Relaxed surfaces of Ca3NiP2 (Pnma)

Miller indices refer to the conventional cell with roughly a = 11.1 Å, b = 4.1 Å, c = 11.5 Å. A slab's termination, or an adsorbate's site, needn't be the most stable one. Unless it was free, the lattice is the bulk crystal's, which may come from another functional.

A (101) slab (24 Ca, 8 Ni and 16 P atoms), relaxed in r2SCAN+rVV10:
48
Lattice="4.0764 0 0 0 15.7856 0 0 0 30.5886" pbc="T T F"
Ca 1.019 10.995 7.536
Ca 3.057 14.559 8.141
Ca 1.019 7.411 8.876
P 3.057 9.583 8.976
Ni 3.057 11.932 9.251
P 3.057 1.273 9.423
P 1.019 13.067 9.523
Ca 1.019 3.395 9.723
P 3.057 5.659 10.111
Ca 1.019 0.052 10.872
Ca 1.019 10.495 10.858
Ni 1.019 6.047 11.25
Ni 3.057 1.935 11.536
Ca 3.057 13.202 11.814
Ca 3.057 7.836 12.039
P 1.019 2.339 12.651
Ca 3.057 4.507 12.704
P 3.057 10.648 13.068
Ni 1.019 11.79 13.413
P 1.019 6.508 13.578
P 1.019 14.14 13.744
Ca 3.057 0.533 13.9
Ca 1.019 9.319 14.806
Ca 3.057 12.611 15.148
Ca 1.019 3.174 15.441
Ca 3.057 6.467 15.783
Ca 1.019 15.253 16.689
P 3.057 1.646 16.845
P 3.057 9.277 17.01
Ni 3.057 3.995 17.176
P 1.019 5.138 17.52
Ca 1.019 11.279 17.885
P 3.057 13.447 17.938
Ca 1.019 7.95 18.55
Ca 1.019 2.584 18.775
Ni 1.019 13.85 19.052
Ni 3.057 9.739 19.339
Ca 3.057 5.29 19.73
Ca 3.057 15.734 19.717
P 1.019 10.126 20.478
Ca 3.057 12.39 20.865
P 3.057 2.718 21.066
P 1.019 14.512 21.166
Ni 1.019 3.853 21.338
P 1.019 6.202 21.613
Ca 3.057 8.375 21.712
Ca 1.019 1.227 22.448
Ca 3.057 4.79 23.053

A (013) slab (48 Ca, 16 Ni and 32 P atoms), relaxed in r2SCAN+rVV10:
96
Lattice="11.0511 0 0 0 16.6317 0 0 0 24.4358" pbc="T T F"
Ca 7.865 5.576 7.099
Ca 8.712 13.892 7.099
P 7.655 2.9 7.636
P 8.922 11.216 7.636
P 10.643 5.749 7.714
P 5.933 14.065 7.714
Ca 0.997 3.105 7.763
Ca 4.529 11.421 7.763
Ca 6.152 0.398 7.893
Ca 10.424 8.714 7.893
Ni 1.429 0.243 7.969
Ni 4.097 8.559 7.969
Ca 2.237 6.764 8.427
Ca 3.289 15.08 8.427
Ca 9.563 0.836 8.471
P 3.251 1.445 8.518
Ca 5.002 3.801 8.463
Ni 9.548 3.853 8.526
P 5.274 6.74 8.504
Ca 7.014 9.152 8.471
P 2.274 9.761 8.518
Ca 0.523 12.116 8.463
Ni 7.028 12.169 8.526
P 0.252 15.056 8.504
P 10.667 2.772 10.314
Ni 4.136 5.759 10.314
P 5.909 11.088 10.314
Ni 1.389 14.075 10.314
P 7.607 0.086 10.471
Ca 7.823 2.941 10.486
P 8.97 8.401 10.471
Ca 8.753 11.257 10.486
Ca 1.281 0.352 10.615
Ca 10.382 5.774 10.558
Ca 4.245 8.668 10.615
Ca 6.195 14.09 10.558
Ca 2.298 3.783 11.115
Ca 6.912 6.304 11.055
Ca 3.227 12.099 11.115
Ca 9.665 14.62 11.055
Ca 4.852 0.894 11.184
Ca 0.673 9.21 11.184
P 2.211 6.681 11.342
P 3.315 14.997 11.342
Ni 9.595 0.925 11.359
P 5.166 3.898 11.365
Ni 6.982 9.241 11.359
P 0.36 12.214 11.365
Ni 4.069 2.749 13.077
P 8.84 5.309 13.094
P 5.885 8.092 13.071
Ni 1.456 11.065 13.077
P 7.736 13.625 13.094
P 10.691 16.408 13.071
Ca 10.378 2.78 13.251
Ca 8.753 8.207 13.321
Ca 6.199 11.095 13.251
Ca 7.824 16.523 13.321
Ca 4.139 5.685 13.381
Ca 1.386 14.001 13.381
Ca 6.806 3.322 13.821
Ca 9.77 11.637 13.821
Ca 2.298 0.732 13.95
Ca 0.669 6.216 13.878
Ca 3.228 9.048 13.95
Ca 4.856 14.531 13.878
P 2.082 3.588 13.965
P 3.444 11.904 13.965
P 5.142 0.902 14.122
Ni 6.915 6.23 14.122
P 0.384 9.218 14.122
Ni 9.662 14.546 14.122
P 8.777 2.229 15.918
P 5.777 5.249 15.932
Ni 1.503 8.136 15.91
P 7.8 10.545 15.918
P 10.799 13.565 15.932
Ni 4.023 16.452 15.91
Ca 4.037 2.837 15.965
Ca 8.814 5.225 16.009
Ca 6.049 8.189 15.973
Ca 1.488 11.153 15.965
Ca 7.762 13.541 16.009
Ca 10.528 16.505 15.973
Ca 0.627 3.275 16.543
Ni 6.955 3.431 16.467
Ca 4.899 11.591 16.543
Ni 9.622 11.747 16.467
Ca 6.522 0.569 16.673
P 0.408 6.241 16.722
Ca 10.054 8.885 16.673
P 5.118 14.557 16.722
P 2.13 0.773 16.8
P 3.396 9.089 16.8
Ca 3.186 6.413 17.337
Ca 2.34 14.729 17.337

A (111) slab (36 Ca, 12 Ni and 24 P atoms), relaxed in r2SCAN+rVV10:
72
Lattice="11.779 0 0 1.4107 11.9031 0 0 0 25.6352" pbc="T T F"
Ca 1.502 7.105 7.838
Ca 11.112 9.954 7.843
Ca 1.247 0.269 7.929
P 8.701 11.257 7.876
Ca 6.356 1.955 8.091
Ca 11.232 4.161 8.281
Ca 7.709 8.774 8.539
Ni 3.802 5.935 8.688
P 10.506 7.257 8.885
P 1.957 9.64 8.915
P 3.811 1.034 9.035
P 10.893 1.538 9.343
Ni 6.941 11.443 9.256
Ni 9.029 2.728 9.437
P 5.593 7.013 9.369
P 2.016 4.912 9.598
Ca 8.165 5.472 9.875
Ca 4.657 10.205 9.984
Ni 12.155 8.492 10.119
Ca 8.181 0.125 10.442
Ca 4.743 4.304 10.417
Ca 1.709 2.189 10.753
P 7.256 2.852 10.847
Ca 2.989 7.332 10.846
P 7.309 10.224 11.214
Ca 11.592 5.82 11.279
Ca 12.908 11.001 11.302
Ca 9.774 8.616 11.436
Ca 4.937 0.973 11.693
Ca 10.031 2.747 11.874
Ni 2.399 4.641 11.916
Ca 6.337 7.595 12.159
P 12.437 8.292 12.445
P 3.766 11.631 12.508
P 9 6.166 12.647
Ni 5.589 10.231 12.759
Ni 7.601 1.672 12.876
P 4.189 5.738 12.988
P 9.424 0.272 13.127
P 0.752 3.611 13.19
Ca 6.853 4.308 13.477
Ni 10.79 7.262 13.719
Ca 3.159 9.156 13.761
Ca 8.253 10.93 13.942
Ca 3.416 3.287 14.199
Ca 0.281 0.902 14.333
P 5.88 1.68 14.421
Ca 1.598 6.083 14.357
Ca 10.201 4.571 14.79
P 5.934 9.051 14.788
Ca 11.48 9.714 14.882
Ca 8.446 7.599 15.218
Ca 5.009 11.778 15.193
Ni 1.035 3.411 15.516
Ca 8.532 1.698 15.651
Ca 5.025 6.431 15.76
P 11.174 6.991 16.037
Ni 4.161 9.176 16.198
P 7.597 4.89 16.266
P 2.297 10.365 16.292
Ni 6.249 0.461 16.379
P 9.379 10.869 16.6
P 11.233 2.263 16.72
P 2.684 4.647 16.75
Ni 9.388 5.968 16.948
Ca 5.48 3.129 17.097
Ca 1.958 7.742 17.354
Ca 6.833 9.948 17.544
Ca 11.943 11.635 17.706
P 4.489 0.647 17.76
Ca 2.077 1.949 17.792
Ca 11.688 4.798 17.797

A (310) slab (48 Ca, 16 Ni and 32 P atoms), relaxed in r2SCAN+rVV10:
96
Lattice="11.272 0 0 0 16.4828 0 0 0 26.8047" pbc="T T F"
P 5.307 1.464 7.74
Ca 5.172 15.06 7.733
Ca 4.201 4.16 7.93
Ca 2.45 0.975 8.169
P 7.774 14.766 8.602
Ni 1.496 3.721 8.658
Ca 7.547 2.931 8.804
P 2.095 5.856 8.937
Ca 0.589 8.361 8.889
Ni 6.971 0.357 8.975
P 0.335 11.138 9.081
Ca 1.392 13.779 9.221
Ca 3.161 10.689 9.536
Ca 9.774 16.372 9.537
P 0.254 2.206 9.61
Ca 10.704 5.257 9.773
P 9.254 7.825 9.909
Ca 9.233 12.67 9.893
Ni 4.115 13.385 9.98
Ni 9.948 10.006 10.289
P 3.479 15.514 10.317
P 5.604 4.422 10.372
Ca 4.906 1.615 10.521
Ca 4.226 7 10.512
Ca 7.178 9.597 10.805
P 5.277 11.855 11.049
Ca 6.288 14.835 11.013
P 7.682 1.124 11.068
Ca 2.332 3.815 11.118
Ni 1.579 6.545 11.121
Ca 7.691 6.031 11.469
Ni 7.162 3.27 11.64
P 11.07 14.272 11.588
P 2.156 8.711 11.65
Ca 1.338 0.316 11.835
Ca 0.661 11.409 11.848
Ca 9.911 2.769 12.182
Ca 10.717 8.124 12.347
P 9.179 10.857 12.328
P 0.293 5.198 12.545
Ca 3.345 13.536 12.518
Ni 4.062 16.226 12.497
P 5.817 7.573 12.954
Ni 9.67 13.004 12.951
Ca 9.027 15.709 12.979
P 3.49 1.924 13.096
Ca 5.028 4.677 13.163
Ca 4.273 10.053 13.175
Ca 6.244 1.372 13.641
Ca 6.999 12.478 13.63
P 7.782 4.125 13.709
Ca 2.245 6.823 13.826
Ni 1.602 9.527 13.854
P 5.455 14.959 13.85
P 10.979 0.851 14.259
Ni 7.21 6.306 14.308
Ca 7.927 8.996 14.287
P 2.093 11.675 14.477
Ca 0.555 14.407 14.458
Ca 1.361 3.28 14.622
Ca 9.934 5.733 14.97
Ca 10.611 11.123 14.957
Ni 4.11 2.779 15.165
P 0.202 8.26 15.217
P 9.116 13.821 15.154
Ca 3.581 0.018 15.335
Ca 8.94 2.234 15.686
P 3.59 4.925 15.737
Ni 9.693 15.987 15.684
Ca 4.984 7.697 15.791
P 5.995 10.677 15.756
Ca 4.094 12.935 16
Ca 6.366 4.434 16.284
Ca 7.046 15.532 16.293
P 5.668 1.627 16.433
P 7.793 7.018 16.487
Ni 1.324 12.526 16.516
Ni 7.157 9.147 16.825
Ca 2.039 9.862 16.912
P 2.018 14.706 16.896
Ca 0.568 0.792 17.032
P 11.018 3.843 17.195
Ca 1.498 6.16 17.267
Ca 8.111 11.842 17.269
Ca 9.88 8.752 17.584
P 10.937 11.393 17.723
Ni 4.301 5.692 17.83
P 9.177 0.193 17.867
Ca 10.683 14.171 17.916
Ca 3.725 3.118 18.001
Ni 9.776 2.328 18.147
P 3.498 7.766 18.203
Ca 8.822 5.074 18.635
Ca 7.071 1.889 18.875
P 5.965 4.585 19.064
Ca 6.1 7.472 19.072

A (212) slab (48 Ca, 16 Ni and 32 P atoms), relaxed in r2SCAN+rVV10:
96
Lattice="13.733 0 0 4.8401 13.0423 0 0 0 27.8924" pbc="T T F"
Ni 12.388 10.98 7.936
P 10.541 9.753 8.231
Ca 9.401 7.126 8.688
Ca 5.639 7.978 8.85
P 14.019 11.847 9.2
Ca 11.72 0.281 9.315
Ca 7.989 10.622 9.322
Ni 3.228 6.889 9.449
P 13.339 2.671 9.46
Ca 1.987 4.379 9.506
P 4.829 5.366 9.511
Ca 12.954 9.051 9.528
Ca 1.541 0.687 9.657
P 5.176 11.185 9.997
Ca 11.179 11.905 10.002
Ca 12.521 5.328 10.085
Ca 16.343 9.675 10.097
Ca 8.709 1.958 10.209
P 9.835 4.697 10.186
P 14.915 7.064 10.312
Ni 11.213 2.848 10.417
Ni 10.209 9.193 10.393
Ca 4.767 2.74 10.904
P 8.073 8.263 10.954
P 8.675 12.939 11.161
Ca 7.187 5.45 11.296
Ni 6.67 11.903 11.756
P 10.847 1.177 12.015
Ni 14.671 5.447 11.992
Ca 3.596 6.356 11.956
P 11.72 9.881 12.046
Ca 14.14 11.652 12.138
Ca 5.562 9.215 12.231
Ca 13.386 2.75 12.342
Ca 10.439 7.223 12.294
P 2.496 3.743 12.362
Ca 17.76 12.184 12.515
P 7.159 2.746 12.551
Ca 8.906 10.292 12.738
Ca 10.015 3.785 12.904
Ca 14.009 8.04 12.927
Ni 8.748 1.14 13.052
P 12.632 5.404 13.129
P 16.499 9.717 13.053
Ca 6.058 0.213 13.19
Ni 7.759 7.591 13.188
Ca 2.46 1.049 13.581
P 5.774 6.637 13.888
P 6.326 11.355 14.005
Ca 4.8 3.901 14.312
Ca 14.935 4.738 14.702
Ni 4.341 10.402 14.705
Ni 12.245 3.811 14.84
P 9.334 8.276 14.839
P 13.202 12.589 14.764
Ca 10.979 1.165 14.989
Ca 11.824 9.952 14.965
Ca 3.195 7.701 15.154
P 13.834 2.205 15.342
Ca 8.073 5.808 15.378
P 4.764 1.207 15.53
Ca 7.607 2.2 15.55
Ca 15.394 10.77 15.598
Ca 6.538 8.777 15.661
Ca 11.693 6.341 15.754
P 14.113 8.112 15.846
P 10.147 3.774 15.877
Ca 8.504 11.636 15.936
Ni 11.162 12.545 15.9
Ni 5.43 6.089 16.136
Ca 4.913 12.542 16.596
P 3.426 5.054 16.731
P 4.027 9.73 16.938
Ca 2.493 2.21 16.989
Ni 9.78 2.103 17.475
Ni 15.624 8.8 17.5
P 10.918 10.929 17.58
P 11.158 0.254 17.707
Ca 12.284 2.992 17.683
Ca 9.491 8.317 17.796
Ca 13.312 12.664 17.807
Ca 14.655 6.088 17.891
P 6.925 6.808 17.895
Ca 5.719 4.263 18.235
Ca 5.273 0.571 18.386
P 7.654 2.279 18.432
Ca 12.879 8.941 18.364
Ni 8.872 11.104 18.443
P 7.271 12.627 18.381
Ca 9.273 4.669 18.577
Ca 4.111 7.371 18.57
P 11.814 6.146 18.693
Ca 6.461 10.014 19.042
Ca 16.432 10.867 19.205
P 15.292 8.239 19.661
Ni 13.446 7.013 19.957

A (102) slab (36 Ca, 12 Ni and 24 P atoms), relaxed in r2SCAN+rVV10:
72
Lattice="4.0764 0 0 0 24.8106 0 0 0 29.9663" pbc="T T F"
Ca 3.057 21.229 7.621
Ca 3.057 24.739 8.426
Ca 3.057 6.602 8.542
P 3.057 13.737 8.51
Ca 1.019 11.475 8.678
Ca 1.019 3.062 8.824
P 3.057 9.348 9.024
P 1.019 22.766 9.03
Ni 1.019 14.382 9.244
Ca 3.057 16.428 9.325
Ni 1.019 20.324 9.415
P 3.057 19.31 9.581
Ni 3.057 4.374 10.316
P 1.019 5.532 10.27
P 3.057 1.998 10.623
Ca 1.019 8.6 10.776
Ni 3.057 10.595 10.853
Ca 3.057 21.773 10.887
Ca 3.057 13.391 11.226
P 1.019 15.566 11.286
Ca 1.019 24.791 11.449
Ca 1.019 18.529 11.582
P 1.019 11.278 11.827
Ca 1.019 3.431 12.269
Ca 3.057 6.313 12.431
P 3.057 23.503 13.239
Ca 3.057 16.144 13.436
Ca 3.057 9.922 13.51
P 3.057 19.21 13.682
Ca 1.019 21.337 13.861
P 1.019 7.778 13.972
Ca 1.019 12.91 14.209
Ni 1.019 24.207 14.19
P 3.057 4.245 14.401
Ni 1.019 5.422 14.384
Ca 3.057 1.311 14.456
Ca 1.019 18.378 15.511
Ni 3.057 14.268 15.582
P 1.019 15.445 15.565
Ca 3.057 6.779 15.757
Ni 3.057 20.293 15.776
P 3.057 11.911 15.994
Ca 3.057 23.164 16.105
P 1.019 0.48 16.284
Ca 1.019 3.546 16.53
Ca 1.019 9.768 16.457
P 1.019 20.998 16.728
Ca 1.019 13.376 17.535
Ca 3.057 16.258 17.698
P 3.057 8.412 18.139
Ca 3.057 1.16 18.384
Ca 3.057 19.709 18.518
P 3.057 4.123 18.681
Ca 1.019 6.299 18.74
Ni 1.019 9.094 19.113
Ca 1.019 22.728 19.079
Ca 3.057 11.09 19.19
P 1.019 17.692 19.343
P 3.057 14.157 19.697
Ni 1.019 15.316 19.65
P 1.019 0.379 20.386
Ca 1.019 3.262 20.641
Ni 3.057 24.176 20.551
Ni 3.057 5.308 20.722
P 1.019 10.342 20.942
P 3.057 21.734 20.936
Ca 3.057 16.628 21.143
Ca 3.057 8.214 21.288
Ca 1.019 13.088 21.424
P 1.019 5.952 21.457
Ca 1.019 19.761 21.54
Ca 1.019 23.271 22.346

A (112) slab (48 Ca, 16 Ni and 32 P atoms), relaxed in r2SCAN+rVV10:
96
Lattice="11.779 0 0 2.8215 13.6223 0 0 0 27.548" pbc="T T F"
Ca 4.847 1.537 7.541
Ca 2.608 10.043 7.709
P 12.079 4.185 7.878
Ni 10.376 5.507 8.249
Ca 9.466 2.992 8.305
Ni 5.241 9.097 8.255
P 7.31 0.973 8.608
Ca 12.588 13.032 8.574
P 3.613 7.706 8.837
Ca 1.014 1.649 8.938
Ca 9.227 11.791 8.902
Ca 2.796 4.926 9.024
P 11.797 10.38 8.961
Ca 9.71 8.17 9.167
P 7.089 9.936 9.15
P 3.398 12.355 9.343
Ca 6.323 7.105 9.457
P 8.606 5.371 9.599
Ca 6.399 3.413 9.977
Ni 5.585 0.609 10.123
P 3.801 2.062 10.051
Ni 13.567 11.026 10.353
Ca 6.086 12.755 10.476
Ca 11.342 4.932 10.56
Ca 13.007 8.116 10.554
Ca 4.409 9.771 10.67
P 10.688 2.119 10.91
Ni 3.852 6.83 10.919
Ni 8.918 3.632 11.148
Ca 8.183 0.774 11.554
Ca 11.185 10.786 11.718
P 8.767 12.52 11.719
P 2.144 5.536 11.886
Ca 7.774 9.676 11.944
Ca 14.329 13.13 12.048
P 10.456 8.047 12.072
Ca 1.685 2.621 12.319
P 5.635 7.647 12.28
Ca 8.245 6.071 12.424
P 13.868 10.206 12.51
P 7.218 3.219 12.73
Ca 4.815 4.966 12.735
Ca 4.956 1.274 12.898
Ni 7.041 12.074 13.207
P 5.238 13.537 13.298
Ni 12.201 8.887 13.464
Ca 9.955 2.803 13.589
Ca 2.996 7.607 13.639
Ca 11.605 6.015 13.909
Ca 4.645 10.819 13.959
Ni 2.4 4.736 14.084
P 9.363 0.085 14.25
Ni 7.559 1.548 14.341
Ca 9.645 12.348 14.65
Ca 9.785 8.657 14.813
P 7.382 10.403 14.818
P 0.732 3.417 15.038
Ca 6.355 7.551 15.124
Ca 12.915 11.002 15.229
P 8.965 5.975 15.268
Ca 0.272 0.492 15.5
P 4.144 5.575 15.476
Ca 6.826 3.946 15.604
P 12.456 8.086 15.662
P 5.834 1.102 15.829
Ca 3.416 2.836 15.83
Ca 6.418 12.848 15.994
Ni 5.683 9.991 16.4
Ni 10.749 6.793 16.629
P 3.912 11.504 16.638
Ca 10.191 3.851 16.878
Ca 1.594 5.506 16.994
Ca 3.259 8.69 16.988
Ca 8.515 0.868 17.072
Ni 1.033 2.596 17.195
Ni 9.016 13.014 17.425
P 10.8 11.561 17.497
Ca 8.201 10.21 17.571
P 5.994 8.251 17.949
Ca 8.277 6.517 18.091
P 11.202 1.267 18.205
P 7.511 3.686 18.398
Ca 4.891 5.452 18.381
Ca 11.804 8.696 18.524
Ca 5.373 1.832 18.646
P 2.804 3.242 18.587
Ca 13.586 11.974 18.61
P 10.988 5.917 18.711
P 7.29 12.65 18.94
Ca 2.013 0.591 18.974
Ca 5.134 10.63 19.243
Ni 9.359 4.526 19.293
Ni 4.224 8.116 19.299
P 2.521 9.437 19.67
Ca 11.992 3.579 19.839
Ca 9.754 12.085 20.007

A (210) slab (48 Ca, 16 Ni and 32 P atoms), relaxed in r2SCAN+rVV10:
96
Lattice="11.272 0 0 0 13.733 0 0 0 28.0817" pbc="T T F"
Ca 0.402 3.566 7.549
Ca 5.234 10.432 7.549
P 0.301 6.349 8.18
P 5.335 13.215 8.18
P 9.079 3.173 8.372
P 7.829 10.039 8.372
Ca 3.125 5.816 8.473
Ca 2.511 12.683 8.473
Ca 4.244 2.062 8.796
Ca 1.392 8.928 8.796
Ca 7.713 0.859 9.24
Ni 9.898 5.099 9.176
Ca 9.195 7.725 9.24
Ni 7.01 11.966 9.176
Ni 1.516 1.557 9.436
Ni 4.12 8.424 9.436
Ca 7.095 4.536 9.655
Ca 9.813 11.403 9.655
P 2.145 3.568 10.201
P 5.265 6.712 10.2
P 3.491 10.435 10.201
P 0.371 13.579 10.2
Ca 10.606 2.828 10.746
Ca 6.302 9.694 10.746
Ca 0.661 6.154 10.937
Ca 4.975 13.021 10.937
P 5.857 2.126 11.216
P 11.051 8.992 11.216
P 9.197 5.488 11.37
P 7.711 12.354 11.37
Ca 4.262 4.515 11.937
Ca 1.374 11.382 11.937
Ca 2.242 1.218 11.954
Ca 3.394 8.085 11.954
Ni 7.217 0.616 12.321
Ni 9.691 7.483 12.321
Ni 1.557 3.888 12.46
Ni 4.079 10.755 12.46
Ca 6.987 6.828 12.78
Ca 9.921 13.695 12.78
Ca 7.87 3.256 12.913
Ca 9.038 10.123 12.913
P 2.105 5.948 13.499
P 3.531 12.814 13.499
P 0.166 2.37 13.563
P 5.47 9.236 13.563
Ca 10.672 5.209 14.025
Ca 6.236 12.076 14.025
Ca 5.036 1.657 14.057
Ca 0.6 8.524 14.057
P 5.802 4.497 14.519
P 11.106 11.363 14.519
P 7.741 0.919 14.583
P 9.167 7.785 14.583
Ca 2.234 3.61 15.169
Ca 3.402 10.477 15.169
Ca 1.351 0.038 15.302
Ca 4.285 6.905 15.302
Ni 7.193 2.978 15.621
Ni 9.715 9.845 15.621
Ni 1.581 6.25 15.76
Ni 4.055 13.117 15.76
Ca 9.898 2.351 16.144
Ca 7.878 5.648 16.127
Ca 7.01 9.218 16.144
Ca 9.03 12.515 16.127
P 3.561 1.379 16.712
P 2.075 8.245 16.712
P 0.221 4.741 16.866
P 5.415 11.607 16.866
Ca 6.297 0.712 17.145
Ca 10.611 7.579 17.145
Ca 4.97 4.039 17.336
Ca 0.666 10.905 17.336
P 10.901 0.154 17.881
P 7.781 3.298 17.881
P 6.007 7.021 17.881
P 9.127 10.165 17.881
Ca 1.459 2.331 18.427
Ca 4.177 9.197 18.427
Ni 7.152 5.31 18.646
Ni 9.756 12.176 18.646
Ca 2.077 6.008 18.842
Ca 3.559 12.874 18.842
Ni 4.262 1.767 18.905
Ni 1.374 8.634 18.905
Ca 9.88 4.805 19.285
Ca 7.028 11.671 19.285
Ca 8.761 1.05 19.609
Ca 8.147 7.917 19.609
P 3.443 3.694 19.71
P 2.193 10.56 19.71
P 5.937 0.518 19.902
P 10.971 7.384 19.902
Ca 6.038 3.301 20.533
Ca 10.87 10.167 20.533

A (100) slab (12 Ca, 4 Ni and 8 P atoms), relaxed in r2SCAN+rVV10:
24
Lattice="4.0764 0 0 0 11.272 0 0 0 25.3883" pbc="T T F"
P 3.057 8.174 7.763
Ca 1.019 10.172 7.812
Ca 3.057 5.438 7.972
Ni 1.019 7.413 8.529
P 3.057 0.402 9.414
Ca 1.019 2.358 9.422
P 1.019 5.575 10.057
Ca 3.057 7.652 10.503
Ni 3.057 1.584 11.335
Ca 1.019 10.66 11.315
Ca 3.057 4.247 11.743
P 1.019 2.14 12.369
P 3.057 9.132 13.02
Ca 1.019 7.025 13.646
Ca 3.057 0.612 14.073
Ni 1.019 9.688 14.053
Ca 1.019 3.62 14.886
P 3.057 5.697 15.332
Ca 3.057 8.914 15.966
P 1.019 10.87 15.974
Ni 3.057 3.859 16.86
Ca 1.019 5.834 17.417
Ca 3.057 1.1 17.576
P 1.019 3.098 17.625

A (212) slab (48 Ca, 16 Ni and 32 P atoms), relaxed in r2SCAN+rVV10:
96
Lattice="13.733 0 0 4.8401 13.0423 0 0 0 26.6858" pbc="T T F"
P 10.363 9.397 7.609
Ca 9.233 6.939 8.126
Ca 5.579 8.118 8.301
Ca 11.721 0.239 8.742
Ca 12.968 9.05 8.657
Ca 8.048 10.647 8.734
P 14.237 11.672 8.711
Ni 4.368 0.5 8.848
Ni 3.169 6.917 8.844
Ca 1.556 0.675 8.94
P 13.316 2.646 8.868
Ca 2.008 4.332 8.909
P 4.847 5.508 8.927
Ca 11.374 11.752 8.9
P 5.175 11.129 9.399
Ca 12.494 5.314 9.471
Ca 16.285 9.69 9.522
Ca 8.637 1.921 9.646
P 9.803 4.63 9.607
P 14.845 7.051 9.67
Ni 11.2 2.819 9.809
Ni 10.241 9.13 9.815
Ca 4.809 2.805 10.24
P 8.065 8.246 10.379
Ca 7.162 5.465 10.746
P 8.575 12.862 10.711
Ni 6.65 11.878 11.159
P 10.838 1.19 11.429
Ni 14.657 5.44 11.389
Ca 3.559 6.384 11.367
P 11.711 9.901 11.374
Ca 5.553 9.196 11.641
Ca 14.122 11.628 11.551
Ca 13.408 2.754 11.736
Ca 10.448 7.203 11.679
P 2.501 3.783 11.789
Ca 17.745 12.198 11.906
P 7.166 2.779 12.014
Ca 8.924 10.27 12.148
Ca 10.01 3.782 12.316
Ca 13.978 8.034 12.297
Ca 6.092 0.171 12.503
Ni 8.753 1.147 12.466
P 12.626 5.402 12.52
P 16.483 9.722 12.465
Ni 7.771 7.604 12.601
Ca 2.446 1.079 13.02
P 5.784 6.65 13.289
P 6.316 11.342 13.397
Ca 4.814 3.871 13.665
Ni 4.329 10.389 14.085
Ni 12.24 3.803 14.22
Ca 14.901 4.78 14.183
P 9.35 8.271 14.221
P 13.207 12.591 14.166
Ca 10.983 1.168 14.37
Ca 11.855 9.959 14.388
Ca 3.176 7.722 14.538
P 13.828 2.171 14.672
Ca 8.088 5.794 14.78
P 4.759 1.168 14.897
Ca 7.585 2.197 14.95
Ca 6.547 8.796 15.044
Ca 15.385 10.789 15.006
Ca 11.711 6.365 15.134
P 10.155 3.76 15.256
P 14.122 8.091 15.312
Ca 8.541 11.608 15.319
Ni 11.176 12.552 15.297
Ni 5.45 6.115 15.527
Ca 4.938 12.527 15.939
P 3.525 5.13 15.974
P 4.035 9.746 16.307
Ca 2.451 2.145 16.446
Ni 9.793 2.131 16.877
Ni 15.592 8.863 16.871
Ca 12.356 3.03 17.04
P 10.988 10.942 17.015
P 11.19 0.321 17.079
Ca 9.548 8.303 17.164
Ca 13.339 12.679 17.215
P 6.925 6.863 17.287
Ca 5.704 4.275 17.746
Ca 5.252 0.619 17.777
P 7.677 2.304 17.818
Ni 2.893 4.45 17.838
Ca 14.46 6.241 17.786
Ni 8.931 11.076 17.842
P 7.254 12.485 17.759
Ca 9.272 4.711 17.944
P 11.596 6.321 17.975
Ca 4.052 7.346 17.952
Ca 12.865 8.942 18.028
Ca 6.521 9.875 18.384
Ca 16.601 11.053 18.56
P 15.47 8.596 19.077

A (010) slab (36 Ca, 12 Ni and 24 P atoms), relaxed in r2SCAN+rVV10:
72
Lattice="11.0511 0 0 0 11.272 0 0 0 25.211" pbc="T T F"
Ca 2.647 8.219 7.131
Ca 8.172 8.689 7.131
Ca 4.463 0.505 7.543
Ca 9.989 5.131 7.543
P 8.921 0.24 7.597
Ca 0.545 1.461 7.643
Ca 6.071 4.175 7.643
P 3.396 5.396 7.597
P 10.847 7.749 7.696
P 5.322 9.159 7.696
Ni 7.104 1.45 7.826
Ni 1.578 4.186 7.826
P 7.811 5.782 9.356
P 2.286 11.126 9.356
Ca 5.013 6.98 9.485
Ni 9.584 7.223 9.544
Ni 4.059 9.685 9.544
Ca 10.539 9.928 9.485
P 5.888 2.08 9.614
Ca 8.778 2.33 9.606
Ca 3.253 3.306 9.606
P 0.362 3.556 9.614
Ca 1.378 6.288 9.679
Ca 6.904 10.62 9.679
Ca 7.822 7.837 11.513
Ca 2.296 9.071 11.513
Ca 4.198 0.59 11.579
Ca 0.654 1.369 11.599
Ni 6.962 1.563 11.631
Ni 1.436 4.073 11.631
Ca 6.18 4.267 11.599
Ca 9.723 5.046 11.579
P 10.689 7.736 11.589
P 5.163 9.172 11.589
P 8.896 0.23 11.652
P 3.371 5.406 11.652
P 5.888 2.1 13.622
P 0.363 3.536 13.622
P 7.68 5.866 13.559
Ca 1.328 6.226 13.632
Ca 4.871 7.005 13.612
Ni 9.615 7.199 13.581
Ni 4.089 9.709 13.581
Ca 10.397 9.903 13.612
Ca 6.853 10.682 13.632
P 2.155 11.042 13.559
Ca 8.755 2.201 13.698
Ca 3.229 3.435 13.698
Ca 4.147 0.652 15.532
Ca 9.673 4.984 15.532
P 10.689 7.716 15.597
Ca 7.798 7.966 15.605
Ca 2.273 8.942 15.605
P 5.163 9.192 15.597
Ca 0.513 1.344 15.726
Ni 6.992 1.587 15.667
Ni 1.467 4.049 15.667
Ca 6.038 4.292 15.726
P 8.765 0.146 15.855
P 3.24 5.49 15.855
Ni 9.473 7.086 17.385
Ni 3.947 9.822 17.385
P 5.729 2.113 17.515
P 0.204 3.523 17.515
P 7.655 5.876 17.614
Ca 4.98 7.097 17.568
Ca 10.506 9.811 17.568
P 2.13 11.032 17.614
Ca 1.062 6.141 17.668
Ca 6.588 10.767 17.668
Ca 2.879 2.583 18.081
Ca 8.404 3.053 18.081
